Relaxed structures from a DFT study of atomic F adsorbed on bare C54-TiSi2(001)

They can include metastable forms and reference structures, such as a clean host or a free molecule. Learned potentials proposed many of the starting structures, and made any amorphous part.

A slab (1 F, 64 Si and 32 Ti atoms), relaxed in r2SCAN+rVV10 with the first 48 atoms held:
97
Lattice="12.5473 0 0 -1.763 12.492 0 0 0 23" pbc="T T F"
Si 4.962 0.254 5
Ti 2.242 0.781 5
Si 12.07 1.307 5
Si 9.447 1.816 5
Ti 6.727 2.342 5
Si 4.008 2.869 5
Si 1.384 3.377 5
Ti 11.212 3.904 5
Si 8.493 4.43 5
Si 5.869 4.939 5
Ti 3.15 5.465 5
Si 0.43 5.992 5
Si 10.354 6.5 5
Ti 7.635 7.027 5
Si 4.915 7.553 5
Si 2.292 8.062 5
Ti -0.428 8.588 5
Si 9.4 9.115 5
Si 6.776 9.623 5
Ti 4.057 10.15 5
Si 1.337 10.676 5
Si -1.286 11.184 5
Ti 8.542 11.711 5
Si 5.822 12.238 5
Ti 0 0 7.127
Si 9.828 0.527 7.127
Si 7.204 1.035 7.127
Ti 4.485 1.562 7.127
Si 1.765 2.088 7.127
Si 11.689 2.596 7.127
Ti 8.97 3.123 7.127
Si 6.25 3.65 7.127
Si 3.627 4.158 7.127
Ti 0.907 4.684 7.127
Si 10.735 5.211 7.127
Si 8.112 5.719 7.127
Ti 5.392 6.246 7.127
Si 2.673 6.773 7.127
Si 0.049 7.281 7.127
Ti 9.877 7.808 7.127
Si 7.157 8.334 7.127
Si 4.534 8.842 7.127
Ti 1.815 9.369 7.127
Si -0.905 9.896 7.127
Si 9.019 10.404 7.127
Ti 6.299 10.931 7.127
Si 3.58 11.457 7.127
Si 0.956 11.965 7.127
Ti 11.658 6.253 9.246
Ti 8.085 9.37 9.246
Ti 4.526 12.482 9.247
Si 3.545 0.53 9.264
Si 0.907 1.077 9.29
Si 8.071 2.054 9.259
Si 5.426 2.535 9.284
Ti 2.708 3.12 9.312
Si -0.031 3.681 9.324
Si 9.884 4.192 9.257
Si 4.475 5.2 9.264
Si 1.834 5.714 9.26
Si 8.931 6.824 9.294
Si 6.303 7.32 9.259
Ti 3.607 7.806 9.334
Si 0.888 8.321 9.26
Si 10.819 8.803 9.294
Si 5.355 9.937 9.288
Si 2.743 10.423 9.259
Ti 0.022 10.932 9.314
Si 9.885 11.421 9.255
Si 7.25 11.914 9.289
Ti 10.756 1.569 9.354
Ti 7.17 4.683 9.352
Si 11.262 0.032 11.364
Ti 8.58 0.729 11.39
Si 3.304 1.73 11.374
Si 10.197 3.077 11.368
Si 7.668 3.155 11.394
Ti 5.014 3.864 11.361
Si 2.153 4.541 11.36
Ti 9.361 5.515 11.397
Si 6.678 6.218 11.395
Si 4.148 6.318 11.403
Ti 1.396 7.02 11.398
Si 11.222 7.469 11.441
Ti 5.773 8.636 11.397
Si 3.065 9.267 11.374
Si 0.526 9.476 11.375
Ti 10.403 10.118 11.409
Ti 2.216 11.709 11.405
Si -0.484 12.384 11.382
Si 5.875 1.163 11.481
Si -0.48 5.074 11.463
Si 8.524 8.19 11.467
Si 7.659 10.556 11.463
Si 4.929 11.291 11.459
Ti 0.418 2.383 11.605
F 0.338 2.399 13.404

A slab (1 F, 64 Si and 32 Ti atoms), relaxed in r2SCAN+rVV10 with the first 48 atoms held:
97
Lattice="12.5473 0 0 -1.763 12.492 0 0 0 23" pbc="T T F"
Si 4.962 0.254 5
Ti 2.242 0.781 5
Si 12.07 1.307 5
Si 9.447 1.816 5
Ti 6.727 2.342 5
Si 4.008 2.869 5
Si 1.384 3.377 5
Ti 11.212 3.904 5
Si 8.493 4.43 5
Si 5.869 4.939 5
Ti 3.15 5.465 5
Si 0.43 5.992 5
Si 10.354 6.5 5
Ti 7.635 7.027 5
Si 4.915 7.553 5
Si 2.292 8.062 5
Ti -0.428 8.588 5
Si 9.4 9.115 5
Si 6.776 9.623 5
Ti 4.057 10.15 5
Si 1.337 10.676 5
Si -1.286 11.184 5
Ti 8.542 11.711 5
Si 5.822 12.238 5
Ti 0 0 7.127
Si 9.828 0.527 7.127
Si 7.204 1.035 7.127
Ti 4.485 1.562 7.127
Si 1.765 2.088 7.127
Si 11.689 2.596 7.127
Ti 8.97 3.123 7.127
Si 6.25 3.65 7.127
Si 3.627 4.158 7.127
Ti 0.907 4.684 7.127
Si 10.735 5.211 7.127
Si 8.112 5.719 7.127
Ti 5.392 6.246 7.127
Si 2.673 6.773 7.127
Si 0.049 7.281 7.127
Ti 9.877 7.808 7.127
Si 7.157 8.334 7.127
Si 4.534 8.842 7.127
Ti 1.815 9.369 7.127
Si -0.905 9.896 7.127
Si 9.019 10.404 7.127
Ti 6.299 10.931 7.127
Si 3.58 11.457 7.127
Si 0.956 11.965 7.127
Ti 2.69 3.129 9.246
Ti 11.663 6.247 9.246
Ti 8.104 9.359 9.246
Si 3.548 0.557 9.323
Si 0.916 1.07 9.257
Si 8.053 2.075 9.263
Si 5.413 2.589 9.261
Si -0.038 3.7 9.294
Si 9.88 4.196 9.259
Ti 7.185 4.683 9.335
Si 4.466 5.197 9.26
Si 1.848 5.679 9.293
Si 8.933 6.814 9.288
Si 6.32 7.301 9.258
Ti 3.6 7.81 9.316
Si 0.915 8.298 9.255
Si 10.827 8.791 9.289
Si 5.36 9.901 9.265
Si 2.721 10.448 9.29
Si 9.885 11.424 9.259
Si 7.241 11.904 9.285
Ti 4.523 12.489 9.309
Ti 10.748 1.56 9.352
Ti 0.023 10.938 9.354
Si 11.248 0.034 11.393
Ti 8.594 0.741 11.364
Si 5.73 1.411 11.362
Ti 0.392 2.392 11.397
Si 10.257 3.095 11.395
Si 7.726 3.191 11.402
Ti 4.976 3.896 11.398
Si 2.253 4.346 11.44
Ti 9.352 5.513 11.396
Si 6.642 6.147 11.375
Si 4.105 6.35 11.375
Ti 1.433 6.993 11.408
Ti 5.793 8.587 11.404
Si 3.092 9.263 11.382
Si 0.527 9.397 11.365
Ti 10.395 10.1 11.39
Si 5.119 11.106 11.376
Si -0.534 12.446 11.366
Si 3.098 1.953 11.464
Si -0.447 5.064 11.465
Si 11.236 7.432 11.463
Si 8.507 8.168 11.46
Si 7.69 10.53 11.48
Ti 2.233 11.753 11.607
F 2.142 11.767 13.406

A slab (1 F, 64 Si and 32 Ti atoms), relaxed in rev-vdW-DF2 with the first 48 atoms held:
97
Lattice="12.6175 0 0 -1.7729 12.5619 0 0 0 23.1288" pbc="T T F"
Si 4.99 0.255 5.028
Ti 2.255 0.785 5.028
Si 12.138 1.314 5.028
Si 9.5 1.826 5.028
Ti 6.765 2.355 5.028
Si 4.03 2.885 5.028
Si 1.392 3.396 5.028
Ti 11.275 3.926 5.028
Si 8.541 4.455 5.028
Si 5.902 4.967 5.028
Ti 3.168 5.496 5.028
Si 0.432 6.026 5.028
Si 10.412 6.536 5.028
Ti 7.678 7.066 5.028
Si 4.942 7.595 5.028
Si 2.305 8.107 5.028
Ti -0.43 8.636 5.028
Si 9.453 9.166 5.028
Si 6.814 9.677 5.028
Ti 4.08 10.207 5.028
Si 1.344 10.736 5.028
Si -1.293 11.247 5.028
Ti 8.59 11.777 5.028
Si 5.855 12.306 5.028
Ti 0 0 7.167
Si 9.883 0.53 7.167
Si 7.244 1.041 7.167
Ti 4.51 1.571 7.167
Si 1.775 2.1 7.167
Si 11.755 2.611 7.167
Ti 9.02 3.141 7.167
Si 6.285 3.67 7.167
Si 3.647 4.181 7.167
Ti 0.912 4.71 7.167
Si 10.795 5.24 7.167
Si 8.157 5.751 7.167
Ti 5.422 6.281 7.167
Si 2.688 6.811 7.167
Si 0.049 7.322 7.167
Ti 9.932 7.852 7.167
Si 7.197 8.381 7.167
Si 4.559 8.892 7.167
Ti 1.825 9.421 7.167
Si -0.91 9.951 7.167
Si 9.069 10.462 7.167
Ti 6.334 10.992 7.167
Si 3.6 11.521 7.167
Si 0.961 12.032 7.167
Si 3.571 0.533 9.315
Si 0.907 1.08 9.344
Si 8.118 2.073 9.311
Si 5.45 2.554 9.331
Si 9.936 4.211 9.309
Si 4.507 5.231 9.314
Si 1.837 5.745 9.311
Ti 11.726 6.288 9.298
Si 8.989 6.86 9.342
Si 6.335 7.355 9.312
Si 0.899 8.373 9.313
Si 10.872 8.854 9.342
Ti 8.131 9.423 9.301
Si 5.391 9.991 9.338
Si 2.753 10.474 9.312
Si 9.944 11.492 9.307
Si 7.282 11.984 9.337
Ti 4.55 12.553 9.299
Ti 10.815 1.577 9.399
Ti 2.724 3.136 9.361
Si -0.023 3.695 9.375
Ti 7.212 4.71 9.396
Ti 3.628 7.849 9.381
Ti 0.022 10.993 9.361
Si 11.319 0.048 11.432
Ti 8.622 0.743 11.441
Si 3.313 1.742 11.443
Si 10.261 3.079 11.434
Ti 5.033 3.889 11.417
Si 2.174 4.562 11.428
Ti 9.422 5.54 11.448
Ti 1.396 7.059 11.446
Ti 5.811 8.677 11.448
Si 3.087 9.302 11.445
Si 0.527 9.544 11.445
Si -0.48 12.439 11.449
Si 5.9 1.188 11.54
Si 7.707 3.197 11.458
Si -0.471 5.082 11.519
Si 6.724 6.234 11.46
Si 4.167 6.365 11.469
Si 11.275 7.523 11.502
Si 8.588 8.223 11.529
Ti 10.456 10.182 11.457
Si 7.68 10.633 11.523
Si 4.967 11.349 11.525
Ti 2.236 11.773 11.454
Ti 0.429 2.39 11.66
F 0.347 2.406 13.471

A slab (1 F, 64 Si and 32 Ti atoms), relaxed in vdW-DF2 with the first 48 atoms held:
97
Lattice="12.8861 0 0 -1.8106 12.8293 0 0 0 23.621" pbc="T T F"
Si 5.096 0.261 5.135
Ti 2.303 0.802 5.135
Si 12.396 1.342 5.135
Si 9.702 1.865 5.135
Ti 6.909 2.405 5.135
Si 4.116 2.946 5.135
Si 1.421 3.468 5.135
Ti 11.515 4.009 5.135
Si 8.722 4.55 5.135
Si 6.028 5.072 5.135
Ti 3.235 5.613 5.135
Si 0.442 6.154 5.135
Si 10.634 6.676 5.135
Ti 7.841 7.217 5.135
Si 5.048 7.757 5.135
Si 2.354 8.28 5.135
Ti -0.44 8.82 5.135
Si 9.654 9.361 5.135
Si 6.959 9.883 5.135
Ti 4.166 10.424 5.135
Si 1.373 10.964 5.135
Si -1.321 11.486 5.135
Ti 8.773 12.027 5.135
Si 5.979 12.568 5.135
Ti 0 0 7.319
Si 10.093 0.541 7.319
Si 7.399 1.063 7.319
Ti 4.606 1.604 7.319
Si 1.813 2.144 7.319
Si 12.005 2.666 7.319
Ti 9.212 3.207 7.319
Si 6.419 3.749 7.319
Si 3.725 4.27 7.319
Ti 0.931 4.811 7.319
Si 11.025 5.352 7.319
Si 8.331 5.873 7.319
Ti 5.538 6.415 7.319
Si 2.745 6.956 7.319
Si 0.05 7.478 7.319
Ti 10.144 8.019 7.319
Si 7.35 8.559 7.319
Si 4.656 9.081 7.319
Ti 1.864 9.622 7.319
Si -0.929 10.163 7.319
Si 9.262 10.685 7.319
Ti 6.469 11.226 7.319
Si 3.677 11.766 7.319
Si 0.982 12.288 7.319
Si 3.625 0.621 9.482
Ti 11.011 1.611 9.548
Si 8.22 2.19 9.483
Si 5.538 2.609 9.493
Ti 2.728 3.243 9.507
Si -0.11 3.698 9.477
Si 10.212 4.255 9.537
Si 4.534 5.363 9.54
Si 1.934 5.899 9.486
Si 9.204 6.998 9.537
Si 6.578 7.441 9.492
Si 11.094 9.027 9.46
Si 5.671 10.125 9.485
Si 2.721 10.749 9.457
Ti 0.036 11.222 9.534
Si 10.233 11.729 9.456
Si 7.275 12.32 9.489
Si 0.856 1.073 9.578
Ti 7.353 4.814 9.555
Ti -0.84 6.365 9.59
Ti 3.727 8.008 9.552
Si 1.005 8.613 9.568
Ti 8.336 9.627 9.603
Ti 4.615 12.813 9.592
Si 0.962 4.743 11.404
Si 4.133 10.312 11.373
Si 8.825 12.18 11.383
Ti 8.613 0.869 11.608
Si 3.119 1.777 11.604
Ti 5.13 3.998 11.581
Ti 9.631 5.581 11.645
Si -1.099 8.102 11.649
Ti 6.119 8.756 11.607
Ti 10.724 10.418 11.607
Ti 2.194 12.08 11.618
Si 5.613 1.457 11.75
Si 10.433 3.044 11.68
Si 7.943 3.381 11.676
Si 6.603 6.245 11.702
Si 4.106 6.484 11.739
Ti 1.45 7.246 11.673
Si -0.676 12.63 11.666
Si 9.2 8.155 11.808
Si 0.783 9.808 11.753
Ti 0.378 2.318 11.899
Si -0.801 5.933 12.548
Si 8.168 10.133 12.532
Si 4.754 12.319 12.586
F 0.119 2.286 13.717

A slab (1 F, 64 Si and 32 Ti atoms), relaxed in optB88-vdW with the first 48 atoms held:
97
Lattice="12.6778 0 0 -1.7814 12.6219 0 0 0 23.2392" pbc="T T F"
Si 5.014 0.257 5.052
Ti 2.265 0.789 5.052
Si 12.195 1.321 5.052
Si 9.545 1.835 5.052
Ti 6.797 2.366 5.052
Si 4.05 2.899 5.052
Si 1.398 3.412 5.052
Ti 11.329 3.945 5.052
Si 8.581 4.476 5.052
Si 5.93 4.99 5.052
Ti 3.183 5.522 5.052
Si 0.434 6.054 5.052
Si 10.462 6.568 5.052
Ti 7.714 7.1 5.052
Si 4.966 7.632 5.052
Si 2.316 8.146 5.052
Ti -0.433 8.677 5.052
Si 9.498 9.21 5.052
Si 6.847 9.723 5.052
Ti 4.099 10.256 5.052
Si 1.351 10.787 5.052
Si -1.299 11.3 5.052
Ti 8.631 11.833 5.052
Si 5.883 12.365 5.052
Ti 0 0 7.201
Si 9.93 0.532 7.201
Si 7.279 1.046 7.201
Ti 4.532 1.578 7.201
Si 1.783 2.11 7.201
Si 11.811 2.623 7.201
Ti 9.063 3.156 7.201
Si 6.315 3.688 7.201
Si 3.665 4.201 7.201
Ti 0.916 4.733 7.201
Si 10.847 5.265 7.201
Si 8.196 5.779 7.201
Ti 5.448 6.311 7.201
Si 2.701 6.843 7.201
Si 0.049 7.357 7.201
Ti 9.98 7.889 7.201
Si 7.231 8.421 7.201
Si 4.581 8.934 7.201
Ti 1.834 9.466 7.201
Si -0.914 9.999 7.201
Si 9.113 10.512 7.201
Ti 6.364 11.045 7.201
Si 3.617 11.576 7.201
Si 0.966 12.089 7.201
Si 9.98 4.23 9.35
Si 1.847 5.766 9.349
Ti 11.781 6.318 9.329
Ti 8.17 9.468 9.333
Si 9.996 11.549 9.348
Ti 4.573 12.612 9.333
Si 3.587 0.541 9.355
Si 0.908 1.094 9.383
Ti 10.866 1.586 9.447
Si 8.163 2.081 9.352
Si 5.478 2.558 9.366
Ti 2.739 3.149 9.405
Si -0.027 3.719 9.419
Ti 7.247 4.733 9.445
Si 4.534 5.255 9.355
Si 9.032 6.899 9.383
Si 6.362 7.392 9.352
Ti 3.647 7.883 9.434
Si 0.906 8.413 9.351
Si 10.923 8.889 9.386
Si 5.418 10.045 9.378
Si 2.766 10.523 9.35
Ti 0.022 11.048 9.412
Si 7.316 12.033 9.378
Ti 5.08 3.898 11.445
Si 11.368 0.027 11.483
Ti 8.668 0.738 11.474
Si 3.366 1.749 11.492
Si 10.298 3.109 11.485
Si 7.752 3.189 11.509
Si 2.16 4.585 11.471
Ti 9.462 5.573 11.481
Si 6.76 6.296 11.514
Si 4.201 6.359 11.523
Ti 1.411 7.089 11.477
Ti 5.828 8.726 11.48
Si 3.09 9.366 11.493
Si 0.537 9.563 11.492
Ti 10.518 10.229 11.489
Ti 2.23 11.826 11.484
Si -0.498 12.534 11.492
Si 5.935 1.156 11.611
Si -0.487 5.141 11.581
Si 11.338 7.538 11.558
Si 8.623 8.295 11.597
Si 7.734 10.65 11.591
Si 4.972 11.431 11.592
Ti 0.419 2.408 11.703
F 0.336 2.439 13.517

A slab (1 F, 64 Si and 32 Ti atoms), relaxed in RPBE with the first 48 atoms held:
97
Lattice="12.7079 0 0 -1.7856 12.6519 0 0 0 23.2944" pbc="T T F"
Si 5.026 0.257 5.064
Ti 2.271 0.791 5.064
Si 12.225 1.324 5.064
Si 9.568 1.839 5.064
Ti 6.813 2.372 5.064
Si 4.059 2.906 5.064
Si 1.402 3.42 5.064
Ti 11.355 3.954 5.064
Si 8.602 4.487 5.064
Si 5.944 5.002 5.064
Ti 3.19 5.535 5.064
Si 0.435 6.069 5.064
Si 10.486 6.583 5.064
Ti 7.733 7.117 5.064
Si 4.978 7.65 5.064
Si 2.321 8.165 5.064
Ti -0.433 8.698 5.064
Si 9.52 9.232 5.064
Si 6.863 9.746 5.064
Ti 4.109 10.28 5.064
Si 1.354 10.813 5.064
Si -1.302 11.327 5.064
Ti 8.651 11.861 5.064
Si 5.896 12.395 5.064
Ti 0 0 7.218
Si 9.954 0.534 7.218
Si 7.296 1.048 7.218
Ti 4.542 1.582 7.218
Si 1.788 2.115 7.218
Si 11.839 2.629 7.218
Ti 9.085 3.163 7.218
Si 6.33 3.697 7.218
Si 3.673 4.211 7.218
Ti 0.919 4.744 7.218
Si 10.872 5.278 7.218
Si 8.216 5.792 7.218
Ti 5.461 6.326 7.218
Si 2.707 6.86 7.218
Si 0.05 7.374 7.218
Ti 10.003 7.908 7.218
Si 7.249 8.441 7.218
Si 4.592 8.955 7.218
Ti 1.838 9.489 7.218
Si -0.917 10.023 7.218
Si 9.134 10.537 7.218
Ti 6.38 11.071 7.218
Si 3.626 11.604 7.218
Si 0.968 12.118 7.218
Si 3.591 0.535 9.381
Si 0.915 1.093 9.415
Si 8.175 2.086 9.379
Si 5.494 2.569 9.402
Ti 2.744 3.158 9.429
Si 10.01 4.243 9.375
Si 4.537 5.265 9.382
Si 1.855 5.787 9.377
Ti 11.81 6.333 9.358
Si 9.048 6.911 9.414
Si 6.382 7.409 9.378
Ti 3.654 7.904 9.447
Si 0.902 8.432 9.379
Si 10.954 8.917 9.413
Ti 8.189 9.491 9.361
Si 5.427 10.062 9.409
Si 2.776 10.55 9.378
Ti 0.022 11.072 9.425
Si 10.013 11.572 9.373
Si 7.339 12.068 9.408
Ti 4.583 12.642 9.36
Ti 10.893 1.589 9.463
Si -0.026 3.722 9.451
Ti 7.264 4.743 9.461
Si 11.4 0.039 11.505
Ti 8.681 0.746 11.528
Si 3.355 1.743 11.518
Si 10.331 3.108 11.508
Si 7.764 3.211 11.534
Ti 5.072 3.913 11.501
Si 2.178 4.603 11.504
Ti 9.491 5.582 11.534
Si 6.771 6.286 11.535
Si 4.197 6.399 11.543
Ti 1.404 7.111 11.53
Ti 5.856 8.74 11.535
Si 3.108 9.379 11.52
Si 0.532 9.604 11.519
Ti 10.53 10.254 11.543
Ti 2.254 11.856 11.538
Si -0.485 12.536 11.521
Si 5.944 1.191 11.616
Si -0.479 5.127 11.597
Si 11.354 7.578 11.575
Si 8.649 8.286 11.605
Si 7.74 10.706 11.6
Si 5.007 11.426 11.597
Ti 0.431 2.409 11.77
F 0.362 2.427 13.594

The free adsorbate (2 F atoms), relaxed in optB88-vdW:
2
pbc="F F F"
F 0.709 0.014 0.01
F -0.709 -0.014 -0.01

A slab (64 Si and 32 Ti atoms), relaxed in vdW-DF2 with the first 48 atoms held:
96
Lattice="12.8861 0 0 -1.8106 12.8293 0 0 0 23.621" pbc="T T F"
Si 5.096 0.261 5.135
Ti 2.303 0.802 5.135
Si 12.396 1.342 5.135
Si 9.702 1.865 5.135
Ti 6.909 2.405 5.135
Si 4.116 2.946 5.135
Si 1.421 3.468 5.135
Ti 11.515 4.009 5.135
Si 8.722 4.55 5.135
Si 6.028 5.072 5.135
Ti 3.235 5.613 5.135
Si 0.442 6.154 5.135
Si 10.634 6.676 5.135
Ti 7.841 7.217 5.135
Si 5.048 7.757 5.135
Si 2.354 8.28 5.135
Ti -0.44 8.82 5.135
Si 9.654 9.361 5.135
Si 6.959 9.883 5.135
Ti 4.166 10.424 5.135
Si 1.373 10.964 5.135
Si -1.321 11.486 5.135
Ti 8.773 12.027 5.135
Si 5.979 12.568 5.135
Ti 0 0 7.319
Si 10.093 0.541 7.319
Si 7.399 1.063 7.319
Ti 4.606 1.604 7.319
Si 1.813 2.144 7.319
Si 12.005 2.666 7.319
Ti 9.212 3.207 7.319
Si 6.419 3.749 7.319
Si 3.725 4.27 7.319
Ti 0.931 4.811 7.319
Si 11.025 5.352 7.319
Si 8.331 5.873 7.319
Ti 5.538 6.415 7.319
Si 2.745 6.956 7.319
Si 0.05 7.478 7.319
Ti 10.144 8.019 7.319
Si 7.35 8.559 7.319
Si 4.656 9.081 7.319
Ti 1.864 9.622 7.319
Si -0.929 10.163 7.319
Si 9.262 10.685 7.319
Ti 6.469 11.226 7.319
Si 3.677 11.766 7.319
Si 0.982 12.288 7.319
Si -0.069 3.749 9.448
Si 3.632 0.621 9.476
Si 0.868 1.032 9.542
Ti 11.028 1.597 9.522
Si 8.203 2.193 9.486
Si 5.545 2.605 9.498
Ti 2.723 3.236 9.503
Si 4.536 5.35 9.537
Si 1.927 5.887 9.496
Si 9.204 6.998 9.548
Si 6.58 7.447 9.494
Si 11.09 9.03 9.464
Si 5.661 10.131 9.486
Si 2.716 10.743 9.455
Si 10.216 11.734 9.457
Si 7.263 12.326 9.481
Si 10.204 4.237 9.556
Ti 7.348 4.824 9.563
Ti -0.852 6.382 9.594
Ti 3.723 8.005 9.555
Si 0.998 8.613 9.557
Ti 8.335 9.629 9.608
Ti 0.024 11.235 9.564
Ti 4.603 12.815 9.597
Si 4.114 10.297 11.379
Si 8.781 12.162 11.37
Si 1.089 4.723 11.509
Ti 8.58 0.864 11.601
Si 3.041 1.739 11.61
Ti 0.225 2.368 11.598
Ti 5.195 4.005 11.581
Ti 9.693 5.578 11.643
Ti 6.128 8.779 11.611
Ti 10.735 10.444 11.602
Ti 2.169 12.071 11.598
Si 10.446 2.971 11.728
Si 8.033 3.409 11.698
Si 6.582 6.279 11.715
Si 4.084 6.455 11.738
Ti 1.456 7.256 11.661
Si -1.089 8.121 11.655
Si -0.677 12.747 11.747
Si 5.516 1.447 11.786
Si 9.207 8.148 11.813
Si 0.802 9.796 11.754
Si -0.742 5.939 12.527
Si 8.19 10.126 12.558
Si 4.718 12.316 12.577
